Relaxed point defects in SrCa3N2F2 (P2/c)

Each is one defect in a periodic cell, named by the atoms that it adds and removes. Nearby atoms may have rearranged, and its site needn't be the most stable one. Unless it was free, the lattice is the bulk crystal's, which may come from another functional.

N in place of one Sr atom (Ca18F12N13Sr5, charge -1, atomic moments summing to 1.3 μB), loosely relaxed in r2SCAN:
48
Lattice="-1.7311 -7.3791 5.8277 6.0901 -7.3791 -0.0439 4.359 7.3791 5.7838" pbc="T T T"
Ca 5.699 -4.809 1.338
Ca 5.651 -8.071 1.401
Sr 2.62 -2.703 1.437
N 6.78 -6.326 2.723
F 6.285 -3.007 2.718
F 0.515 -2.888 2.808
N 3.656 -8.405 2.853
F 3.716 -4.601 2.86
N 3.658 -1.042 2.899
Sr 7.887 -4.558 4.069
Ca 4.811 -9.882 4.319
Ca 1.764 -7.971 4.326
Ca 4.756 -6.61 4.273
Ca 4.754 -2.549 4.323
Ca 1.699 -0.57 4.312
Ca 7.756 -0.581 4.342
Ca 4.748 0.683 4.265
Sr 1.687 -4.62 4.468
N 5.772 -8.244 5.536
F -0.545 -4.603 5.494
F 5.734 -4.448 5.581
N -0.219 -8.457 5.728
N 5.885 -1.018 5.71
N 8.911 0.995 5.738
F 5.777 2.89 5.693
F 2.948 -10.267 5.813
N 2.787 -6.357 5.82
N 2.808 0.997 5.825
F 3.128 -2.969 5.884
F 9.135 -2.954 5.891
Ca 6.907 -6.973 7.088
Ca 3.983 -0.714 7.14
Ca 4.004 -8.181 7.205
Ca 3.904 -4.861 7.21
Sr 6.973 -2.7 7.185
Ca 6.983 0.647 7.248
Ca 3.886 2.502 7.234
Ca 0.907 -6.818 7.251
N 5.091 -6.418 8.599
F 4.851 -2.934 8.591
N 4.995 1.005 8.631
F 8.215 -4.433 8.712
N 1.253 -1.986 8.759
N 2.096 -1.012 8.756
F 2.35 -4.723 8.964
Sr 6.144 -4.734 10.066
Ca 3.112 -2.691 10.212
Ca 3.122 0.723 10.196

N in place of one Sr atom (Ca18F12N13Sr5, charge -3), loosely relaxed in r2SCAN:
48
Lattice="-1.7311 -7.3791 5.8277 6.0901 -7.3791 -0.0439 4.359 7.3791 5.7838" pbc="T T T"
Ca 5.633 -8.037 1.366
Ca 5.69 -4.775 1.374
Sr 2.579 -2.747 1.407
N 6.77 -6.324 2.729
F 6.37 -2.974 2.743
N 3.621 -8.415 2.829
F 0.475 -2.894 2.79
N 3.639 -1.085 2.904
F 3.829 -4.473 3.001
Sr 7.898 -4.628 4.112
Ca 4.718 -6.605 4.241
Ca 7.905 -0.736 4.212
Ca 4.767 -9.881 4.29
Ca 1.726 -7.938 4.307
Ca 4.778 -2.568 4.298
Ca 1.656 -0.591 4.311
Ca 4.777 0.616 4.313
Sr 1.702 -4.584 4.481
N 5.701 -8.241 5.466
F -0.52 -4.503 5.558
F 5.74 -4.441 5.576
N 5.896 -1.063 5.705
F 5.742 2.804 5.688
F 2.94 -10.279 5.816
N -0.153 -8.44 5.821
N 2.774 -6.351 5.828
F 3.191 -3.031 5.836
F 9.055 -2.901 5.796
N 2.784 0.942 5.807
N 8.881 1.074 5.844
Ca 3.991 -8.179 7.179
Ca 6.943 -7.192 7.181
Ca 3.885 -4.885 7.233
Sr 6.945 -2.719 7.172
Ca 3.748 -0.886 7.236
Ca 6.9 0.585 7.154
Ca 3.87 2.424 7.244
Ca 0.913 -6.846 7.282
N 1.569 -1.759 8.389
N 5.04 -6.474 8.592
F 4.853 -2.946 8.582
F 8.222 -4.383 8.732
N 5.1 1.123 8.668
F 2.31 -4.811 8.968
N 2.214 -0.668 9.058
Sr 6.125 -4.823 10.059
Ca 2.994 -2.543 10.063
Ca 3.154 0.801 10.259

N in place of one Sr atom (Ca18F12N13Sr5, charge +2, atomic moments summing to 0.7 μB), loosely relaxed in r2SCAN:
48
Lattice="-1.7311 -7.3791 5.8277 6.0901 -7.3791 -0.0439 4.359 7.3791 5.7838" pbc="T T T"
Ca 5.661 -8.098 1.399
Ca 5.719 -4.82 1.414
Sr 2.606 -2.684 1.439
F 6.439 -2.962 2.826
N 6.733 -6.427 2.863
F 3.786 -4.615 2.922
F 0.56 -2.874 2.947
N 3.682 -1.001 2.919
N 3.773 -8.447 3.008
Ca 4.669 -6.531 4.175
Sr 7.874 -4.653 4.162
Ca 4.796 -10.017 4.339
Ca 1.756 -8.019 4.342
Ca 4.796 -2.509 4.334
Ca 1.818 -0.631 4.332
Ca 7.775 -0.641 4.318
Ca 4.788 0.762 4.315
Sr 1.737 -4.661 4.491
F -0.466 -4.629 5.607
N -0.262 -8.453 5.687
F 8.983 -2.773 5.65
N 5.899 -0.975 5.738
N 8.929 0.979 5.745
F 5.71 2.943 5.678
N 2.886 -6.436 5.849
F 5.875 -4.606 5.823
F 3.149 -2.975 5.832
N 2.8 1.003 5.85
F 3.045 -10.272 5.911
N 6.291 -8.736 6.218
Ca 6.922 -6.475 7.128
Ca 3.957 -0.737 7.13
N 6.969 -9.161 7.208
Sr 6.972 -2.649 7.21
Ca 6.969 0.635 7.241
Ca 3.94 2.499 7.249
Ca 3.906 -8.132 7.335
Ca 0.88 -6.802 7.257
Ca 3.88 -4.827 7.253
N 1.561 -1.328 8.217
N 5.084 -6.401 8.625
F 4.818 -2.848 8.58
F 8.205 -4.458 8.724
N 4.976 0.976 8.656
F 2.284 -4.609 8.964
Sr 6.1 -4.724 10.139
Ca 3.056 -2.647 10.136
Ca 3.145 0.818 10.268

N in place of one Sr atom (Ca18F12N13Sr5, charge -2, atomic moments summing to 0.7 μB), loosely relaxed in r2SCAN:
48
Lattice="-1.7311 -7.3791 5.8277 6.0901 -7.3791 -0.0439 4.359 7.3791 5.7838" pbc="T T T"
Ca 5.695 -4.8 1.339
Ca 5.669 -8.056 1.402
Sr 2.597 -2.711 1.415
N 6.777 -6.311 2.725
F 6.282 -3.006 2.723
N 3.642 -8.409 2.839
F 0.496 -2.899 2.788
F 3.753 -4.544 2.915
N 3.653 -1.053 2.901
Sr 7.897 -4.542 4.064
Ca 4.794 -9.891 4.297
Ca 1.761 -7.957 4.329
Ca 4.764 -6.61 4.276
Ca 4.744 -2.55 4.325
Ca 1.69 -0.55 4.317
Ca 7.796 -0.609 4.321
Ca 4.759 0.668 4.277
Sr 1.694 -4.605 4.467
N 5.753 -8.27 5.497
F -0.533 -4.573 5.509
F 5.717 -4.42 5.553
N 5.89 -1.024 5.718
F 5.745 2.885 5.655
F 2.941 -10.275 5.806
N -0.187 -8.436 5.779
N 2.793 -6.361 5.805
N 2.808 0.973 5.821
N 8.899 1.021 5.771
F 3.124 -2.98 5.883
F 9.112 -2.958 5.892
Ca 4.014 -8.204 7.21
Ca 6.936 -7.197 7.193
Ca 3.915 -4.886 7.201
Sr 6.962 -2.713 7.176
Ca 3.966 -0.701 7.196
Ca 6.975 0.631 7.23
Ca 3.867 2.494 7.228
Ca 0.927 -6.805 7.273
N 5.069 -6.437 8.597
F 4.851 -2.978 8.565
N 5.037 1.049 8.631
F 8.22 -4.391 8.729
N 1.271 -1.871 8.705
F 2.289 -4.83 8.881
N 2.208 -0.894 8.888
Sr 6.131 -4.761 10.055
Ca 3.043 -2.626 10.125
Ca 3.132 0.724 10.201

N in place of one Ca atom (Ca17F12N13Sr6, charge +1), loosely relaxed in r2SCAN:
48
Lattice="-1.7311 -7.3791 5.8277 6.0901 -7.3791 -0.0439 4.359 7.3791 5.7838" pbc="T T T"
N 4.951 -6.149 0.531
Ca 5.677 -8.315 1.424
Sr 2.737 -2.745 1.441
N 5.711 -5.555 1.462
N 6.458 -6.239 2.378
F 0.48 -2.94 2.723
N 3.703 -8.399 2.866
N 3.647 -0.967 2.917
F 6.799 -2.584 3.065
F 3.771 -4.364 3.189
Sr 7.773 -4.702 4.222
Ca 7.731 -0.777 4.174
Ca 4.779 -9.913 4.343
Ca 4.71 -6.649 4.27
Sr 1.737 -4.736 4.341
Ca 4.786 -2.529 4.298
Ca 4.809 0.71 4.334
Ca 1.769 -8.086 4.373
Ca 1.826 -0.729 4.462
F 2.764 -9.978 5.54
F -0.254 -4.325 5.535
N 5.889 -8.329 5.691
F 5.722 -4.467 5.655
N 2.778 1.05 5.743
N -0.217 -8.44 5.793
F 9.03 -2.971 5.755
F 2.923 -2.737 5.846
N 5.928 -0.978 5.764
F 5.821 2.806 5.754
N 2.833 -6.371 5.855
Ca 3.916 -8.028 7.22
Ca 0.872 -6.793 7.192
Ca 6.983 -6.739 7.218
Sr 0.767 -2.707 7.222
Sr 6.96 -2.691 7.218
Ca 3.912 -0.686 7.241
Ca 3.925 2.509 7.231
Ca 3.933 -4.844 7.264
Ca 6.973 0.608 7.27
N 5.027 0.972 8.624
N 5.082 -6.326 8.707
F 2.062 -4.469 8.745
F 4.918 -2.978 8.681
F 8.193 -4.535 8.757
N 1.951 -0.977 8.792
Ca 3.06 -2.54 10.129
Sr 6.178 -4.709 10.211
Ca 3.166 0.688 10.182

N in place of one Ca atom (Ca17F12N13Sr6, charge +3), loosely relaxed in r2SCAN:
48
Lattice="-1.7311 -7.3791 5.8277 6.0901 -7.3791 -0.0439 4.359 7.3791 5.7838" pbc="T T T"
N 4.902 -5.852 0.518
Ca 5.687 -8.567 1.434
N 5.665 -5.815 1.425
Sr 2.728 -2.74 1.441
N 6.424 -5.9 2.337
F 0.467 -2.98 2.731
N 3.78 -8.339 2.822
N 3.632 -0.987 2.925
F 6.73 -2.645 2.981
F 3.791 -4.462 3.095
Ca 7.658 -0.8 4.084
Sr 1.728 -4.748 4.339
Ca 4.785 -2.582 4.294
Ca 4.779 0.709 4.334
Ca 4.771 -9.943 4.359
Ca 1.769 -8.089 4.374
Ca 4.668 -6.656 4.362
Sr 7.865 -4.655 4.362
Ca 1.929 -0.841 4.596
F 2.743 -9.999 5.526
F 5.722 -4.504 5.645
F -0.314 -4.448 5.609
N 5.894 -8.35 5.664
N 5.927 -0.994 5.739
N -0.288 -8.363 5.843
F 2.904 -2.749 5.824
N 2.783 1.031 5.781
F 5.884 2.725 5.837
N 2.819 -6.397 5.852
F 9.094 -2.978 5.86
Ca 3.916 -8.07 7.221
Ca 0.937 -6.791 7.207
Ca 6.958 -6.742 7.223
Sr 0.764 -2.723 7.23
Sr 6.934 -2.665 7.225
Ca 3.909 -4.851 7.252
Ca 3.915 -0.741 7.252
Ca 6.879 0.618 7.284
Ca 3.933 2.467 7.26
N 5.037 -6.327 8.686
F 2.03 -4.502 8.739
F 4.893 -2.937 8.685
N 5.009 0.918 8.653
F 8.193 -4.557 8.789
N 1.927 -0.991 8.804
Sr 6.078 -4.665 10.098
Ca 3.046 -2.514 10.125
Ca 3.167 0.709 10.116

N in place of one Ca atom (Ca17F12N13Sr6, charge -1, atomic moments summing to 1.3 μB), loosely relaxed in r2SCAN:
48
Lattice="-1.7311 -7.3791 5.8277 6.0901 -7.3791 -0.0439 4.359 7.3791 5.7838" pbc="T T T"
N 4.374 -5.473 0.675
Ca 5.766 -7.971 1.511
Sr 2.8 -2.825 1.456
F 0.574 -2.933 2.827
N 3.743 -8.359 2.865
N 3.779 -1.086 2.923
N 6.902 -6.586 2.993
F 6.859 -2.645 3.142
F 3.827 -4.39 3.327
Ca 4.821 -6.599 4.246
Ca 7.777 -0.693 4.204
Ca 4.807 -9.903 4.343
Sr 7.818 -4.793 4.264
Ca 4.849 -2.566 4.346
Ca 4.783 0.673 4.339
Ca 1.815 -8.024 4.417
Sr 1.726 -4.718 4.399
Ca 1.798 -0.728 4.415
F 2.785 -9.904 5.518
F -0.353 -4.406 5.565
F 5.702 2.908 5.642
F 5.778 -4.494 5.748
N 8.914 0.92 5.655
N -0.198 -8.411 5.788
N 5.886 -8.434 5.793
F 9.068 -2.982 5.815
N 5.907 -0.994 5.775
N 2.828 -6.357 5.887
F 2.982 -2.869 5.943
N 2.861 0.993 5.882
Ca 3.94 -8.039 7.208
Ca 6.983 -6.804 7.214
Ca 3.923 -4.836 7.241
Sr 7.028 -2.655 7.199
Ca 3.935 2.534 7.24
Ca 0.882 -6.852 7.323
Sr 0.783 -2.756 7.283
Ca 3.915 -0.724 7.251
Ca 6.903 0.575 7.285
F 4.892 -2.919 8.616
N 5.045 -6.326 8.67
F 8.199 -4.468 8.749
N 5.03 1.007 8.659
F 2.129 -4.5 8.796
N 1.976 -1.026 8.773
Sr 6.069 -4.614 10.074
Ca 3.154 0.679 10.139
Ca 3.041 -2.533 10.2

N in place of one Ca atom (Ca17F12N13Sr6, charge -3), loosely relaxed in r2SCAN:
48
Lattice="-1.7311 -7.3791 5.8277 6.0901 -7.3791 -0.0439 4.359 7.3791 5.7838" pbc="T T T"
N 4.778 -5.692 0.488
Ca 5.683 -7.655 1.436
Sr 2.755 -2.741 1.434
N 3.755 -8.284 2.901
F 0.598 -2.982 2.855
N 3.774 -1.071 2.924
N 6.972 -6.548 3.087
F 6.805 -2.734 3.085
F 3.845 -4.401 3.261
Ca 7.729 -0.757 4.147
Ca 4.802 -9.856 4.334
Ca 4.852 -6.579 4.262
Sr 7.851 -4.76 4.318
Ca 4.828 -2.58 4.341
Ca 1.782 -7.972 4.375
Sr 1.766 -4.721 4.359
Ca 4.82 0.661 4.362
Ca 1.83 -0.714 4.46
N 8.666 0.645 5.428
F 2.777 -9.83 5.534
F -0.247 -4.301 5.527
F 5.752 2.895 5.71
N 5.883 -8.415 5.796
N -0.193 -8.334 5.812
F 5.781 -4.466 5.753
F 9.093 -3.03 5.825
N 5.815 -1.055 5.771
N 2.825 -6.319 5.896
F 2.93 -2.897 5.859
N 2.876 1.011 5.912
Ca 3.92 -8.016 7.186
Sr 7.055 -2.565 7.216
Ca 7.062 0.699 7.164
Ca 0.881 -6.813 7.347
Ca 6.991 -6.816 7.255
Ca 3.946 -4.807 7.276
Sr 0.789 -2.767 7.268
Ca 3.968 -0.669 7.314
Ca 3.956 2.548 7.269
N 4.983 -6.356 8.587
N 5.049 1.029 8.648
F 8.222 -4.435 8.741
F 4.95 -2.869 8.691
N 1.988 -1.106 8.68
F 2.149 -4.479 8.833
Sr 6.172 -4.727 10.201
Ca 3.045 -2.456 10.214
Ca 3.002 0.816 10.293

N in place of one Ca atom (Ca17F12N13Sr6, charge +2, atomic moments summing to 0.7 μB), loosely relaxed in r2SCAN:
48
Lattice="-1.7311 -7.3791 5.8277 6.0901 -7.3791 -0.0439 4.359 7.3791 5.7838" pbc="T T T"
N 4.903 -6.132 0.494
Ca 5.678 -8.394 1.43
N 5.662 -5.696 1.415
Sr 2.717 -2.736 1.445
N 6.417 -6.147 2.336
F 0.465 -2.925 2.727
N 3.732 -8.374 2.853
N 3.641 -0.976 2.923
F 6.764 -2.624 3.03
F 3.781 -4.416 3.137
Ca 7.706 -0.794 4.145
Ca 4.773 -9.93 4.35
Ca 4.681 -6.649 4.325
Sr 1.73 -4.739 4.342
Sr 7.81 -4.706 4.284
Ca 4.784 -2.561 4.298
Ca 4.784 0.708 4.344
Ca 1.77 -8.092 4.373
Ca 1.893 -0.811 4.552
F 2.758 -9.997 5.55
F -0.293 -4.395 5.577
N 5.887 -8.336 5.676
F 5.718 -4.495 5.652
N -0.251 -8.407 5.81
F 9.04 -2.958 5.794
F 2.885 -2.717 5.807
N 5.918 -0.991 5.751
N 2.774 1.036 5.775
F 5.861 2.748 5.816
N 2.821 -6.383 5.857
Ca 3.916 -8.057 7.223
Ca 0.905 -6.791 7.206
Ca 6.962 -6.746 7.234
Sr 0.758 -2.717 7.229
Sr 6.943 -2.68 7.227
Ca 3.924 2.497 7.247
Ca 3.926 -4.861 7.271
Ca 3.918 -0.713 7.253
Ca 6.911 0.613 7.279
N 5.01 0.951 8.646
N 5.054 -6.335 8.713
F 2.032 -4.502 8.731
F 4.904 -2.979 8.694
F 8.191 -4.545 8.773
N 1.943 -0.996 8.793
Ca 3.045 -2.533 10.134
Ca 3.159 0.702 10.148
Sr 6.138 -4.701 10.17

N in place of one Ca atom (Ca17F12N13Sr6, charge -2, atomic moments summing to 0.7 μB), loosely relaxed in r2SCAN:
48
Lattice="-1.7311 -7.3791 5.8277 6.0901 -7.3791 -0.0439 4.359 7.3791 5.7838" pbc="T T T"
N 4.424 -5.594 0.706
Sr 2.802 -2.817 1.448
Ca 5.674 -7.682 1.455
N 3.746 -8.328 2.881
F 0.626 -2.983 2.872
N 3.787 -1.078 2.918
N 6.955 -6.527 3.024
F 6.852 -2.658 3.11
F 3.817 -4.367 3.321
Ca 4.828 -6.563 4.239
Ca 7.788 -0.68 4.19
Ca 4.83 -9.866 4.315
Sr 7.849 -4.756 4.287
Ca 4.859 -2.56 4.337
Ca 4.796 0.677 4.33
Ca 1.811 -8.01 4.406
Sr 1.725 -4.728 4.399
Ca 1.812 -0.707 4.407
F 2.822 -9.85 5.54
N 8.853 0.854 5.504
F -0.346 -4.374 5.57
F 5.79 -4.469 5.744
F 5.702 2.92 5.652
N -0.187 -8.374 5.789
N 5.905 -8.413 5.781
F 9.079 -3.02 5.812
N 5.89 -1.007 5.764
N 2.843 -6.341 5.889
F 2.981 -2.866 5.919
N 2.873 1.003 5.894
Ca 3.948 -8.03 7.196
Ca 6.987 -6.802 7.22
Sr 7.054 -2.622 7.208
Ca 3.937 -0.717 7.25
Ca 6.928 0.603 7.247
Ca 0.894 -6.852 7.325
Ca 3.952 -4.82 7.262
Sr 0.792 -2.756 7.27
Ca 3.955 2.547 7.25
N 5.024 -6.33 8.637
F 4.923 -2.897 8.628
F 8.238 -4.415 8.745
N 1.994 -1.057 8.73
N 5.036 1.007 8.654
F 2.151 -4.478 8.808
Ca 3.108 0.67 10.123
Sr 6.149 -4.647 10.165
Ca 3.053 -2.513 10.216

Sr in place of one F atom (Ca18F11N12Sr7, charge +1), relaxed in r2SCAN:
48
Lattice="-1.7311 -7.3791 5.8277 6.0901 -7.3791 -0.0439 4.359 7.3791 5.7838" pbc="T T T"
Ca 5.601 -8.074 1.336
Ca 5.606 -4.773 1.353
Sr 2.567 -2.598 1.365
F 6.523 -2.835 2.605
N 6.769 -6.269 2.728
F 3.704 -4.638 2.688
F 0.436 -2.875 2.676
N 3.675 -0.965 2.747
N 3.731 -8.344 2.934
Sr 7.872 -4.608 4.225
Ca 4.8 -2.308 4.171
Ca 7.834 -0.555 4.248
Ca 4.858 -9.879 4.25
Ca 1.709 -7.994 4.266
Ca 4.839 -6.651 4.26
Sr 1.75 -4.653 4.265
Ca 1.851 -0.534 4.289
Ca 5.109 0.823 4.945
N -0.29 -8.374 5.659
N 5.869 -8.308 5.651
F -0.386 -4.547 5.674
N 2.918 1.116 5.737
N 8.885 1.061 5.725
F 5.779 2.941 5.735
F 2.999 -10.189 5.798
F 6.131 -4.701 5.846
F 9.095 -2.806 5.801
N 5.967 -1.081 5.769
N 2.759 -6.275 5.92
Ca 0.462 -6.661 6.841
Ca 3.994 -8.233 7.029
Sr 4.137 -4.377 6.983
Ca 6.944 -6.679 7.108
Sr 0.891 -2.586 7.14
Sr 7.07 -2.621 7.226
Ca 3.897 -0.672 7.247
Ca 7.087 0.696 7.334
Ca 3.903 2.628 7.252
Ca 2.616 -6.275 8.269
N 5.016 1.044 8.558
N 4.87 -6.271 8.697
F 8.208 -4.476 8.733
F 5.01 -2.67 8.741
N 1.903 -0.915 8.677
F 2.096 -4.145 8.75
Ca 2.972 0.763 10.02
Sr 6.122 -4.626 10.111
Ca 3.002 -2.453 10.081

Sr in place of one F atom (Ca18F11N12Sr7, charge +3), loosely relaxed in r2SCAN:
48
Lattice="-1.7311 -7.3791 5.8277 6.0901 -7.3791 -0.0439 4.359 7.3791 5.7838" pbc="T T T"
Ca 5.533 -8.08 1.238
Ca 5.593 -4.832 1.326
Sr 2.603 -2.724 1.393
N 6.681 -6.244 2.703
F 0.434 -2.85 2.74
F 6.588 -2.791 2.679
N 3.686 -8.377 2.919
F 3.863 -4.517 2.953
N 3.502 -1.137 3.134
Ca 1.153 -0.788 3.709
Ca 4.973 -2.693 4.166
Ca 4.724 -9.968 4.309
Ca 4.734 -6.552 4.273
Sr 7.865 -4.809 4.32
Ca 7.874 -0.677 4.279
Ca 4.83 0.727 4.329
Sr 1.737 -4.639 4.364
Ca 1.885 -7.951 4.517
N 6.055 -8.515 5.677
F -0.418 -4.536 5.691
F 5.726 -4.51 5.662
F 8.985 -2.772 5.722
Sr 2.971 -1.167 5.671
N 8.856 0.979 5.731
F 5.74 2.856 5.705
N -0.187 -8.391 5.759
N 5.64 -1.121 5.825
F 2.969 -10.171 5.871
N 2.866 -6.298 5.902
N 2.866 1.104 5.904
Ca 4.001 -8.108 7.202
Ca 7.011 -6.835 7.219
Sr 6.989 -2.727 7.214
Ca 6.967 0.633 7.218
Ca 0.885 -6.739 7.28
Ca 4.02 -4.913 7.343
Sr 0.782 -2.843 7.339
Ca 3.956 2.537 7.291
Ca 4.335 -0.748 7.939
N 2.065 -1.132 8.62
N 5.048 -6.473 8.656
F 4.894 -2.983 8.658
F 2.157 -4.595 8.823
F 8.222 -4.481 8.769
N 5.13 1.152 8.777
Sr 6.104 -4.737 10.111
Ca 3.05 -2.609 10.199
Ca 3.077 0.782 10.24

Sr in place of one F atom (Ca18F11N12Sr7, charge +2, atomic moments summing to 0.3 μB), loosely relaxed in r2SCAN:
48
Lattice="-1.7311 -7.3791 5.8277 6.0901 -7.3791 -0.0439 4.359 7.3791 5.7838" pbc="T T T"
Ca 5.603 -8.074 1.333
Sr 2.571 -2.576 1.343
Ca 5.6 -4.755 1.356
F 6.575 -2.808 2.62
N 6.799 -6.253 2.717
F 0.475 -2.868 2.712
F 3.796 -4.569 2.839
N 3.699 -1.037 2.82
N 3.73 -8.333 2.929
Ca 4.847 -9.879 4.244
Sr 1.731 -4.643 4.233
Sr 7.892 -4.595 4.228
Ca 4.843 -2.415 4.165
Ca 7.825 -0.568 4.236
Ca 1.823 -0.498 4.246
Ca 1.712 -7.995 4.272
Ca 4.848 -6.632 4.255
Ca 5.101 0.788 4.939
N -0.295 -8.359 5.65
N 5.899 -8.328 5.641
F 6.034 -4.682 5.73
F -0.386 -4.517 5.664
N 2.917 1.107 5.742
N 8.876 1.062 5.736
F 5.774 2.938 5.729
F 3.002 -10.178 5.801
F 9.098 -2.807 5.812
N 5.924 -1.131 5.77
N 2.732 -6.251 5.933
Ca 0.419 -6.59 6.769
Ca 4.012 -8.222 7.03
Sr 4.134 -4.431 7.048
Ca 6.961 -6.685 7.093
Sr 0.876 -2.606 7.155
Sr 7.067 -2.635 7.236
Ca 3.908 2.646 7.236
Ca 3.927 -0.652 7.286
Ca 7.091 0.686 7.332
Ca 2.545 -6.321 8.291
N 5.03 1.069 8.571
N 4.85 -6.273 8.672
F 8.205 -4.479 8.726
F 2.121 -4.149 8.728
F 4.997 -2.667 8.733
N 1.905 -0.934 8.656
Ca 2.946 0.766 10
Sr 6.114 -4.628 10.118
Ca 3.008 -2.463 10.09

Sr in place of one F atom (Ca18F11N12Sr7, charge +4, atomic moments summing to 0.7 μB), loosely relaxed in r2SCAN:
48
Lattice="-1.7311 -7.3791 5.8277 6.0901 -7.3791 -0.0439 4.359 7.3791 5.7838" pbc="T T T"
Ca 5.53 -8.078 1.23
Ca 5.59 -4.833 1.32
Sr 2.604 -2.719 1.385
N 6.689 -6.238 2.702
F 0.432 -2.849 2.724
F 6.592 -2.788 2.697
N 3.701 -8.364 2.912
F 3.856 -4.514 2.946
N 3.492 -1.141 3.161
Ca 1.131 -0.794 3.684
Ca 4.969 -2.712 4.173
Ca 4.726 -9.974 4.31
Ca 4.73 -6.539 4.275
Sr 7.865 -4.825 4.325
Ca 7.879 -0.681 4.279
Ca 4.839 0.74 4.327
Sr 1.733 -4.652 4.365
Ca 1.889 -7.96 4.517
N 6.078 -8.521 5.673
F -0.42 -4.532 5.687
F 5.733 -4.512 5.669
F 8.966 -2.748 5.686
Sr 2.916 -1.216 5.697
N 8.856 0.973 5.724
F 5.742 2.859 5.712
N -0.18 -8.382 5.751
N 5.614 -1.123 5.834
F 2.974 -10.154 5.872
N 2.871 -6.304 5.908
N 2.876 1.078 5.916
Ca 4.001 -8.107 7.205
Ca 6.988 -6.829 7.232
Sr 6.996 -2.722 7.215
Ca 6.984 0.667 7.229
Ca 0.882 -6.719 7.267
Sr 0.767 -2.862 7.348
Ca 3.966 2.55 7.302
Ca 4.022 -4.917 7.353
Ca 4.359 -0.753 7.942
N 2.081 -1.135 8.59
N 5.043 -6.483 8.667
F 4.91 -2.977 8.661
F 2.152 -4.6 8.831
F 8.22 -4.475 8.756
N 5.132 1.146 8.771
Sr 6.107 -4.733 10.112
Ca 3.057 -2.608 10.191
Ca 3.079 0.798 10.232

Sr in place of one N atom (Ca18F12N11Sr7, charge +3), loosely relaxed in r2SCAN:
48
Lattice="-1.7311 -7.3791 5.8277 6.0901 -7.3791 -0.0439 4.359 7.3791 5.7838" pbc="T T T"
Ca 5.712 -8.06 1.393
Ca 5.703 -4.831 1.408
Sr 2.613 -2.692 1.46
N 6.778 -6.396 2.826
F 6.639 -3.022 2.836
F 0.529 -2.704 2.846
N 3.835 -0.956 2.766
F 3.859 -4.509 2.966
N 3.465 -8.335 3.151
Ca 4.942 -6.524 4.216
Sr 1.665 -4.655 4.228
Ca 4.84 -9.949 4.291
Sr 7.858 -4.664 4.291
Ca 1.769 -0.627 4.342
Ca 4.743 -2.558 4.391
Ca 4.809 0.809 4.358
Ca 7.98 -0.562 4.465
Sr 2.916 -8.087 5.621
F -0.404 -4.424 5.628
F 2.745 -2.472 5.563
N 0.048 -8.352 5.672
F 5.755 -4.46 5.744
N 5.882 -1.008 5.736
F 5.719 2.938 5.695
N 5.61 -8.316 5.823
N 2.76 1.063 5.781
F 9.113 -2.729 5.881
N 8.979 0.99 5.868
F 3.029 -10.485 5.98
Ca 3.766 -0.6 7.012
Ca 6.933 -6.703 7.211
Sr 0.941 -2.696 7.227
Sr 7.001 -2.672 7.184
Ca 6.968 0.69 7.233
Ca 3.868 2.614 7.165
Ca 0.809 -6.738 7.335
Ca 4.035 -4.832 7.418
Ca 4.39 -8.278 7.967
N 4.944 1.173 8.531
F 4.849 -2.957 8.571
F 8.223 -4.412 8.743
N 1.998 -1.006 8.735
N 5.116 -6.283 8.771
F 2.203 -4.41 8.913
Ca 5.432 -0.855 9.341
Ca 3.039 0.832 10.121
Sr 6.156 -4.65 10.214
Ca 3.016 -2.544 10.176

Sr in place of one N atom (Ca18F12N11Sr7, charge +5), relaxed in r2SCAN:
48
Lattice="-1.7311 -7.3791 5.8277 6.0901 -7.3791 -0.0439 4.359 7.3791 5.7838" pbc="T T T"
Ca 5.728 -8.048 1.364
Ca 5.69 -4.81 1.416
Sr 2.609 -2.677 1.442
N 3.833 -0.94 2.746
N 6.78 -6.427 2.822
F 6.608 -3.041 2.83
F 0.578 -2.742 2.892
F 3.852 -4.57 3.064
N 3.46 -8.307 3.21
Ca 4.996 -6.551 4.155
Sr 1.623 -4.622 4.157
Ca 4.846 -9.955 4.274
Sr 7.849 -4.639 4.279
Ca 1.779 -0.608 4.318
Ca 4.797 0.816 4.349
Ca 4.754 -2.578 4.391
Ca 8.002 -0.555 4.494
F 5.661 3.001 5.624
N 0.079 -8.275 5.689
Sr 2.982 -8.141 5.717
F 5.625 -4.546 5.664
N 5.892 -1.008 5.713
F -0.209 -4.556 5.799
F 2.904 -2.997 5.784
N 2.751 1.056 5.755
F 3.052 -10.476 5.924
N 5.566 -8.298 5.85
F 9.123 -2.698 5.889
N 8.977 1.011 5.87
Ca 3.777 -0.573 7.041
Ca 3.85 2.631 7.133
Ca 6.908 -6.666 7.189
Sr 7.012 -2.655 7.196
Sr 0.899 -2.643 7.229
Ca 6.98 0.701 7.228
Ca 0.772 -6.641 7.39
Ca 4.054 -4.625 7.425
Ca 4.421 -8.262 8.081
F 1.973 -4.662 8.46
N 4.948 1.2 8.513
F 4.853 -2.899 8.621
N 5.042 -6.174 8.683
N 1.98 -0.991 8.749
F 8.246 -4.389 8.767
Ca 5.462 -0.816 9.375
Ca 3.03 0.861 10.113
Sr 6.142 -4.639 10.208
Ca 3.039 -2.476 10.206
